Relaxed crystal structures

MnIr2 (Cm), relaxed in r2SCAN+rVV10:
{"group": "Cm", "cell": {"a": 9.807, "b": 2.729, "c": 6.404, "beta": 103.57}, "sites": [["Mn", "2a", 0, 0, 0], ["Mn", "2a", 0.3248, 0, 0.6616], ["Ir", "2a", 0.0493, 0, 0.613], ["Ir", "2a", 0.3839, 0, 0.2775], ["Ir", "2a", 0.6607, 0, 0.3289], ["Ir", "2a", 0.7217, 0, 0.9414]]}

MnIr2 (I4/mmm), relaxed in r2SCAN+rVV10:
{"group": "I4/mmm", "cell": {"a": 2.709, "c": 11.178}, "sites": [["Mn", "2a", 0, 0, 0], ["Ir", "4e", 0, 0, 0.3362]]}

Mn3Fe (Pmmm), relaxed in r2SCAN+rVV10:
{"group": "Pmmm", "cell": {"a": 2.842, "b": 3.232, "c": 5.67}, "sites": [["Mn", "1a", 0, 0, 0], ["Mn", "2t", 0.5, 0.5, 0.2568], ["Fe", "1c", 0, 0, 0.5]]}

Mn3Fe (Immm), relaxed in r2SCAN+rVV10:
{"group": "Immm", "cell": {"a": 3.216, "b": 3.92, "c": 7.86}, "sites": [["Mn", "2a", 0, 0, 0], ["Mn", "4j", 0.5, 0, 0.2514], ["Fe", "2c", 0.5, 0.5, 0]]}

Fe3Al8 (C2/c), relaxed in r2SCAN+rVV10:
{"group": "C2/c", "cell": {"a": 11.202, "b": 6.366, "c": 8.557, "beta": 104.65}, "sites": [["Fe", "4e", 0, 0.0791, 0.25], ["Fe", "8f", 0.1755, 0.4277, 0.4249], ["Al", "8f", 0.0604, 0.4274, 0.1385], ["Al", "8f", 0.0967, 0.1294, 0.5478], ["Al", "8f", 0.1298, 0.2138, 0.8947], ["Al", "8f", 0.2233, 0.1152, 0.2803]]}

Fe5Co2 (R-3m), relaxed in r2SCAN+rVV10:
{"group": "R-3m", "cell": {"a": 3.993, "c": 17.254}, "sites": [["Fe", "3a", 0, 0, 0], ["Fe", "6c", 0, 0, 0.1447], ["Fe", "6c", 0, 0, 0.4272], ["Co", "6c", 0, 0, 0.2857]]}

MnIr5 (P2/m), relaxed in r2SCAN+rVV10:
{"group": "P2/m", "cell": {"a": 4.67, "b": 2.713, "c": 6.61, "beta": 90.31}, "sites": [["Mn", "1a", 0, 0, 0], ["Ir", "1e", 0.5, 0.5, 0], ["Ir", "2m", 0.3357, 0, 0.6695], ["Ir", "2n", 0.1649, 0.5, 0.3305]]}
